Relaxed surfaces of FeCo6Ga3 (P21/m)

Miller indices refer to the conventional cell with roughly a = 7.0 Å, b = 4.0 Å, c = 8.6 Å, beta = 106.3°. A slab's termination, or an adsorbate's site, needn't be the most stable one. Unless it was free, the lattice is the bulk crystal's, which may come from another functional.

A (10-2) slab (24 Co, 4 Fe and 12 Ga atoms, net moment 41.2 μB), relaxed in RPBE:
40
Lattice="4.0927 0 0 0 14.4036 0 0 0 20.3582" pbc="T T F"
Ga 1.023 7.245 6.844
Ga 1.023 12.931 6.839
Ga 1.023 4.262 6.878
Fe 1.023 1.397 7.138
Co 3.07 2.834 7.241
Co 3.07 5.735 7.167
Co 3.07 8.725 7.159
Co 1.023 10.107 7.16
Co 3.07 11.484 7.199
Co 3.07 14.367 7.252
Co 3.07 1.407 9.137
Co 1.023 2.827 9.142
Co 1.023 5.737 9.141
Ga 3.07 7.209 9.113
Co 1.023 8.698 9.114
Fe 3.07 10.074 9.147
Co 1.023 14.392 9.122
Ga 3.07 4.311 9.209
Co 1.023 11.46 9.152
Ga 3.07 12.923 9.225
Ga 1.023 1.403 11.15
Ga 1.023 7.195 11.134
Co 3.07 2.887 11.216
Co 1.023 4.307 11.221
Co 3.07 5.726 11.236
Co 3.07 8.658 11.206
Fe 1.023 10.043 11.211
Co 3.07 11.42 11.245
Ga 1.023 12.908 11.246
Co 3.07 14.38 11.218
Co 1.023 2.88 13.117
Co 1.023 5.75 13.107
Fe 3.07 4.317 13.22
Co 1.023 8.634 13.159
Co 3.07 10.011 13.198
Co 1.023 11.393 13.199
Co 1.023 14.383 13.191
Ga 3.07 1.452 13.481
Ga 3.07 7.187 13.519
Ga 3.07 12.873 13.515

A (10-2) slab with O added as an adsorbate (48 Co, 8 Fe, 24 Ga and 1 O atoms, net moment 83.4 μB), relaxed in RPBE with the first 40 atoms held:
81
Lattice="8.1854 0 0 0 14.4036 0 0 0 20.3582" pbc="T T F"
Ga 1.023 4.262 5.628
Ga 5.116 4.262 5.628
Ga 1.023 7.245 5.594
Ga 5.116 7.245 5.594
Ga 1.023 12.931 5.589
Ga 5.116 12.931 5.589
Fe 1.023 1.397 5.888
Fe 5.116 1.397 5.888
Co 3.07 5.735 5.917
Co 7.162 5.735 5.917
Co 3.07 8.725 5.909
Co 7.162 8.725 5.909
Co 1.023 10.107 5.91
Co 5.116 10.107 5.91
Co 3.07 11.484 5.949
Co 7.162 11.484 5.949
Co 3.07 2.834 5.991
Co 7.162 2.834 5.991
Co 3.07 14.367 6.002
Co 7.162 14.367 6.002
Co 3.07 1.407 7.887
Co 7.162 1.407 7.887
Co 1.023 2.827 7.892
Co 5.116 2.827 7.892
Co 1.023 5.737 7.891
Co 5.116 5.737 7.891
Ga 3.07 7.209 7.863
Ga 7.162 7.209 7.863
Co 1.023 8.698 7.864
Co 5.116 8.698 7.864
Fe 3.07 10.074 7.897
Fe 7.162 10.074 7.897
Co 1.023 11.46 7.902
Co 5.116 11.46 7.902
Co 1.023 14.392 7.872
Co 5.116 14.392 7.872
Ga 3.07 4.311 7.959
Ga 7.162 4.311 7.959
Ga 3.07 12.923 7.975
Ga 7.162 12.923 7.975
Ga 1.019 1.403 9.897
Ga 5.113 1.408 9.895
Ga 1.019 7.203 9.899
Ga 5.109 7.188 9.877
Co 3.066 2.883 9.963
Co 7.161 2.885 9.963
Co 1.018 4.305 9.962
Co 5.113 4.303 9.964
Co 3.065 5.714 9.976
Co 7.158 5.716 9.979
Co 3.059 8.666 9.98
Co 7.158 8.655 9.962
Fe 1.01 10.048 9.953
Fe 5.099 10.045 9.973
Co 3.059 11.416 10.018
Co 7.157 11.425 10
Ga 1.019 12.901 10.001
Ga 5.11 12.919 9.983
Co 3.065 14.394 9.955
Co 7.157 14.391 9.96
Co 1.026 2.876 11.861
Co 5.119 2.88 11.863
Co 1.019 5.737 11.855
Co 5.133 5.736 11.852
Co 5.11 8.609 11.907
Co 5.107 11.425 11.946
Co 1.024 14.383 11.938
Co 5.134 14.401 11.934
Fe 3.07 4.308 11.966
Fe 7.166 4.306 11.97
Co 1.014 8.631 11.981
Co 3.117 10.011 12.038
Co 7.068 10.016 11.956
Co 1.018 11.421 12.028
Ga 3.073 1.463 12.237
Ga 7.167 1.46 12.233
Ga 3.076 7.109 12.246
Ga 3.083 12.958 12.238
Ga 7.168 7.169 12.263
Ga 7.161 12.892 12.26
O 1.581 10.008 13.139

A (10-2) slab with O added as an adsorbate (48 Co, 8 Fe, 24 Ga and 1 O atoms, net moment 82.9 μB), relaxed in RPBE with the first 40 atoms held:
81
Lattice="8.1854 0 0 0 14.4036 0 0 0 20.3582" pbc="T T F"
Ga 1.023 4.262 5.628
Ga 5.116 4.262 5.628
Ga 1.023 7.245 5.594
Ga 5.116 7.245 5.594
Ga 1.023 12.931 5.589
Ga 5.116 12.931 5.589
Fe 1.023 1.397 5.888
Fe 5.116 1.397 5.888
Co 3.07 5.735 5.917
Co 7.162 5.735 5.917
Co 3.07 8.725 5.909
Co 7.162 8.725 5.909
Co 1.023 10.107 5.91
Co 5.116 10.107 5.91
Co 3.07 11.484 5.949
Co 7.162 11.484 5.949
Co 3.07 2.834 5.991
Co 7.162 2.834 5.991
Co 3.07 14.367 6.002
Co 7.162 14.367 6.002
Co 3.07 1.407 7.887
Co 7.162 1.407 7.887
Co 1.023 2.827 7.892
Co 5.116 2.827 7.892
Co 1.023 5.737 7.891
Co 5.116 5.737 7.891
Ga 3.07 7.209 7.863
Ga 7.162 7.209 7.863
Co 1.023 8.698 7.864
Co 5.116 8.698 7.864
Fe 3.07 10.074 7.897
Fe 7.162 10.074 7.897
Co 1.023 11.46 7.902
Co 5.116 11.46 7.902
Co 1.023 14.392 7.872
Co 5.116 14.392 7.872
Ga 3.07 4.311 7.959
Ga 7.162 4.311 7.959
Ga 3.07 12.923 7.975
Ga 7.162 12.923 7.975
Ga 1.017 1.413 9.912
Ga 5.11 1.401 9.899
Co 1.01 4.304 9.922
Ga 1.021 7.182 9.896
Ga 5.109 7.192 9.885
Co 3.066 8.665 9.943
Co 7.155 8.664 9.949
Co 3.058 2.892 9.986
Co 7.16 2.889 9.978
Co 5.09 4.31 9.987
Co 3.055 5.717 10.012
Co 7.163 5.726 10.001
Fe 1.019 10.047 9.955
Fe 5.113 10.049 9.955
Co 3.065 11.424 9.992
Co 7.16 11.422 9.992
Ga 1.018 12.908 9.991
Ga 5.112 12.903 9.987
Co 3.064 14.371 9.956
Co 7.157 14.373 9.962
Co 1.008 2.854 11.943
Co 5.104 2.868 11.876
Co 0.998 5.767 11.93
Co 5.106 5.756 11.873
Co 1.012 8.636 11.898
Co 5.123 8.656 11.904
Co 3.061 10.019 11.942
Co 7.163 10.02 11.947
Co 1.019 11.396 11.948
Co 5.11 11.394 11.946
Co 1.015 14.374 11.939
Co 5.124 14.354 11.936
Fe 3.091 4.31 12.047
Fe 7.098 4.31 11.989
Ga 3.081 1.383 12.195
Ga 7.146 1.431 12.224
Ga 3.08 7.248 12.243
Ga 7.145 7.204 12.268
Ga 3.065 12.859 12.273
Ga 7.159 12.859 12.272
O 1.457 4.317 13.065

A (10-2) slab with O added as an adsorbate (48 Co, 8 Fe, 24 Ga and 1 O atoms, net moment 82 μB), relaxed in RPBE with the first 40 atoms held:
81
Lattice="8.1854 0 0 0 14.4036 0 0 0 20.3582" pbc="T T F"
Ga 1.023 4.262 5.628
Ga 5.116 4.262 5.628
Ga 1.023 7.245 5.594
Ga 5.116 7.245 5.594
Ga 1.023 12.931 5.589
Ga 5.116 12.931 5.589
Fe 1.023 1.397 5.888
Fe 5.116 1.397 5.888
Co 3.07 5.735 5.917
Co 7.162 5.735 5.917
Co 3.07 8.725 5.909
Co 7.162 8.725 5.909
Co 1.023 10.107 5.91
Co 5.116 10.107 5.91
Co 3.07 11.484 5.949
Co 7.162 11.484 5.949
Co 3.07 2.834 5.991
Co 7.162 2.834 5.991
Co 3.07 14.367 6.002
Co 7.162 14.367 6.002
Co 3.07 1.407 7.887
Co 7.162 1.407 7.887
Co 1.023 2.827 7.892
Co 5.116 2.827 7.892
Co 1.023 5.737 7.891
Co 5.116 5.737 7.891
Ga 3.07 7.209 7.863
Ga 7.162 7.209 7.863
Co 1.023 8.698 7.864
Co 5.116 8.698 7.864
Fe 3.07 10.074 7.897
Fe 7.162 10.074 7.897
Co 1.023 11.46 7.902
Co 5.116 11.46 7.902
Co 1.023 14.392 7.872
Co 5.116 14.392 7.872
Ga 3.07 4.311 7.959
Ga 7.162 4.311 7.959
Ga 3.07 12.923 7.975
Ga 7.162 12.923 7.975
Ga 1.023 1.39 9.878
Ga 5.116 1.415 9.916
Co 1.023 4.304 9.938
Ga 1.023 7.207 9.858
Ga 5.116 7.179 9.904
Co 3.081 8.667 9.945
Co 7.151 8.667 9.945
Fe 5.116 10.054 9.95
Co 3.057 2.895 9.996
Co 7.175 2.895 9.996
Co 5.116 4.312 10.002
Co 3.056 5.722 10.017
Co 7.176 5.722 10.017
Fe 1.023 10.047 9.951
Co 3.066 11.422 9.993
Co 7.165 11.422 9.993
Ga 1.023 12.905 9.979
Ga 5.116 12.893 9.982
Co 3.084 14.369 9.961
Co 7.148 14.369 9.961
Co 1.023 2.676 11.928
Co 5.116 2.92 11.898
Co 5.116 5.7 11.895
Co 1.023 5.947 11.9
Co 1.023 8.639 11.898
Co 5.116 8.678 11.9
Co 3.06 10.019 11.945
Co 7.171 10.019 11.945
Co 1.023 11.4 11.936
Co 5.116 11.395 11.949
Co 5.116 14.321 11.938
Co 1.023 14.365 11.915
Fe 2.977 4.315 12.042
Fe 7.254 4.315 12.042
Ga 3.123 1.386 12.221
Ga 7.109 1.386 12.221
Ga 3.122 7.241 12.267
Ga 7.109 7.241 12.267
Ga 3.058 12.854 12.277
Ga 7.174 12.854 12.277
O 1.023 4.306 12.882

A (10-2) slab with CO added as an adsorbate (1 C, 48 Co, 8 Fe, 24 Ga and 1 O atoms, net moment 81.8 μB), relaxed in RPBE with the first 40 atoms held:
82
Lattice="8.1854 0 0 0 14.4036 0 0 0 20.3582" pbc="T T F"
Ga 1.023 4.262 5.628
Ga 5.116 4.262 5.628
Ga 1.023 7.245 5.594
Ga 5.116 7.245 5.594
Ga 1.023 12.931 5.589
Ga 5.116 12.931 5.589
Fe 1.023 1.397 5.888
Fe 5.116 1.397 5.888
Co 3.07 5.735 5.917
Co 7.162 5.735 5.917
Co 3.07 8.725 5.909
Co 7.162 8.725 5.909
Co 1.023 10.107 5.91
Co 5.116 10.107 5.91
Co 3.07 11.484 5.949
Co 7.162 11.484 5.949
Co 3.07 2.834 5.991
Co 7.162 2.834 5.991
Co 3.07 14.367 6.002
Co 7.162 14.367 6.002
Co 3.07 1.407 7.887
Co 7.162 1.407 7.887
Co 1.023 2.827 7.892
Co 5.116 2.827 7.892
Co 1.023 5.737 7.891
Co 5.116 5.737 7.891
Ga 3.07 7.209 7.863
Ga 7.162 7.209 7.863
Co 1.023 8.698 7.864
Co 5.116 8.698 7.864
Fe 3.07 10.074 7.897
Fe 7.162 10.074 7.897
Co 1.023 11.46 7.902
Co 5.116 11.46 7.902
Co 1.023 14.392 7.872
Co 5.116 14.392 7.872
Ga 3.07 4.311 7.959
Ga 7.162 4.311 7.959
Ga 3.07 12.923 7.975
Ga 7.162 12.923 7.975
Ga 1.022 1.402 9.901
Ga 5.116 1.403 9.902
Ga 1.023 7.202 9.89
Ga 5.116 7.191 9.876
Fe 1.022 10.046 9.932
Co 3.07 2.884 9.966
Co 7.161 2.885 9.966
Co 1.022 4.305 9.967
Co 5.116 4.309 9.974
Co 3.067 5.721 9.979
Co 7.163 5.721 9.981
Co 3.065 8.661 9.969
Co 7.165 8.659 9.968
Fe 5.107 10.043 9.964
Co 3.064 11.416 10.007
Co 7.164 11.418 10.006
Ga 1.022 12.901 9.995
Ga 5.115 12.914 9.984
Co 3.068 14.388 9.96
Co 7.162 14.385 9.962
Co 1.026 2.879 11.865
Co 5.119 2.88 11.867
Co 1.025 5.749 11.856
Co 5.123 5.756 11.858
Co 5.117 8.618 11.9
Co 5.117 11.411 11.94
Co 1.025 14.37 11.938
Co 5.121 14.37 11.941
Fe 3.072 4.316 11.966
Fe 7.164 4.317 11.967
Co 1.03 8.664 11.954
Co 3.122 10.019 12.021
Co 7.1 10.018 11.981
Co 1.027 11.363 11.99
Ga 3.073 1.447 12.228
Ga 7.165 1.445 12.227
Ga 3.06 7.174 12.249
Ga 3.06 12.883 12.244
Ga 7.183 7.189 12.269
Ga 7.181 12.868 12.268
C 1.337 9.973 13.328
O 1.372 9.997 14.525

A (10-2) slab with CO added as an adsorbate (1 C, 48 Co, 8 Fe, 24 Ga and 1 O atoms, net moment 81.4 μB), relaxed in RPBE with the first 40 atoms held:
82
Lattice="8.1854 0 0 0 14.4036 0 0 0 20.3582" pbc="T T F"
Ga 1.023 4.262 5.628
Ga 5.116 4.262 5.628
Ga 1.023 7.245 5.594
Ga 5.116 7.245 5.594
Ga 1.023 12.931 5.589
Ga 5.116 12.931 5.589
Fe 1.023 1.397 5.888
Fe 5.116 1.397 5.888
Co 3.07 5.735 5.917
Co 7.162 5.735 5.917
Co 3.07 8.725 5.909
Co 7.162 8.725 5.909
Co 1.023 10.107 5.91
Co 5.116 10.107 5.91
Co 3.07 11.484 5.949
Co 7.162 11.484 5.949
Co 3.07 2.834 5.991
Co 7.162 2.834 5.991
Co 3.07 14.367 6.002
Co 7.162 14.367 6.002
Co 3.07 1.407 7.887
Co 7.162 1.407 7.887
Co 1.023 2.827 7.892
Co 5.116 2.827 7.892
Co 1.023 5.737 7.891
Co 5.116 5.737 7.891
Ga 3.07 7.209 7.863
Ga 7.162 7.209 7.863
Co 1.023 8.698 7.864
Co 5.116 8.698 7.864
Fe 3.07 10.074 7.897
Fe 7.162 10.074 7.897
Co 1.023 11.46 7.902
Co 5.116 11.46 7.902
Co 1.023 14.392 7.872
Co 5.116 14.392 7.872
Ga 3.07 4.311 7.959
Ga 7.162 4.311 7.959
Ga 3.07 12.923 7.975
Ga 7.162 12.923 7.975
Ga 1.031 1.423 9.922
Ga 5.124 1.402 9.889
Co 1.029 4.307 9.877
Ga 1.03 7.17 9.91
Ga 5.123 7.195 9.875
Co 3.074 2.893 9.973
Co 7.175 2.892 9.971
Co 5.125 4.305 9.967
Co 3.074 5.719 9.992
Co 7.174 5.72 9.991
Co 3.072 8.655 9.953
Co 7.174 8.655 9.953
Fe 1.03 10.045 9.963
Fe 5.122 10.039 9.965
Co 3.078 11.42 9.995
Co 7.168 11.42 9.995
Ga 1.03 12.911 9.998
Ga 5.122 12.913 10.002
Co 3.071 14.383 9.967
Co 7.176 14.381 9.968
Co 5.13 5.76 11.845
Co 5.129 0.011 11.939
Co 5.13 2.861 11.853
Co 1.037 2.973 11.926
Co 1.038 5.656 11.927
Co 1.036 8.623 11.902
Co 5.129 8.616 11.909
Co 3.083 10.009 11.946
Co 7.173 10.009 11.946
Co 1.035 14.389 11.947
Fe 3.142 4.311 11.994
Fe 7.12 4.31 11.991
Co 1.036 11.393 11.951
Co 5.128 11.388 11.951
Ga 3.054 1.476 12.233
Ga 7.202 1.474 12.232
Ga 3.063 7.165 12.268
Ga 7.194 7.166 12.267
Ga 3.09 12.883 12.261
Ga 7.166 12.882 12.261
C 1.03 4.287 13.317
O 1.045 4.322 14.513

A (10-2) slab (48 Co, 8 Fe and 24 Ga atoms, net moment 82.6 μB), relaxed in RPBE with the first 40 atoms held:
80
Lattice="8.1854 0 0 0 14.4036 0 0 0 20.3582" pbc="T T F"
Ga 1.023 4.262 5.628
Ga 5.116 4.262 5.628
Ga 1.023 7.245 5.594
Ga 5.116 7.245 5.594
Ga 1.023 12.931 5.589
Ga 5.116 12.931 5.589
Fe 1.023 1.397 5.888
Fe 5.116 1.397 5.888
Co 3.07 5.735 5.917
Co 7.162 5.735 5.917
Co 3.07 8.725 5.909
Co 7.162 8.725 5.909
Co 1.023 10.107 5.91
Co 5.116 10.107 5.91
Co 3.07 11.484 5.949
Co 7.162 11.484 5.949
Co 3.07 2.834 5.991
Co 7.162 2.834 5.991
Co 3.07 14.367 6.002
Co 7.162 14.367 6.002
Co 3.07 1.407 7.887
Co 7.162 1.407 7.887
Co 1.023 2.827 7.892
Co 5.116 2.827 7.892
Co 1.023 5.737 7.891
Co 5.116 5.737 7.891
Ga 3.07 7.209 7.863
Ga 7.162 7.209 7.863
Co 1.023 8.698 7.864
Co 5.116 8.698 7.864
Fe 3.07 10.074 7.897
Fe 7.162 10.074 7.897
Co 1.023 11.46 7.902
Co 5.116 11.46 7.902
Co 1.023 14.392 7.872
Co 5.116 14.392 7.872
Ga 3.07 4.311 7.959
Ga 7.162 4.311 7.959
Ga 3.07 12.923 7.975
Ga 7.162 12.923 7.975
Ga 1.023 1.404 9.904
Ga 5.116 1.404 9.899
Ga 1.023 7.192 9.888
Ga 5.116 7.193 9.884
Co 3.069 2.886 9.965
Co 7.163 2.886 9.965
Co 1.023 4.308 9.976
Co 5.116 4.31 9.971
Co 3.068 5.727 9.984
Co 7.163 5.727 9.984
Co 3.068 8.657 9.956
Co 7.163 8.657 9.956
Fe 1.023 10.043 9.961
Fe 5.116 10.042 9.961
Co 3.07 11.42 9.995
Co 7.161 11.42 9.995
Ga 1.023 12.909 9.996
Ga 5.116 12.911 9.997
Co 3.069 14.381 9.967
Co 7.163 14.381 9.967
Co 1.023 2.877 11.872
Co 5.116 2.878 11.864
Co 1.023 5.752 11.866
Co 5.116 5.75 11.859
Co 1.023 8.638 11.911
Co 5.116 8.628 11.912
Co 3.071 10.009 11.948
Co 7.161 10.009 11.948
Co 5.116 11.393 11.949
Co 1.023 14.377 11.944
Co 5.116 14.388 11.945
Fe 3.064 4.318 11.966
Fe 7.168 4.318 11.966
Co 1.023 11.391 11.95
Ga 3.066 1.45 12.223
Ga 7.166 1.45 12.223
Ga 3.067 7.182 12.273
Ga 7.164 7.182 12.273
Ga 3.07 12.872 12.269
Ga 7.161 12.872 12.269
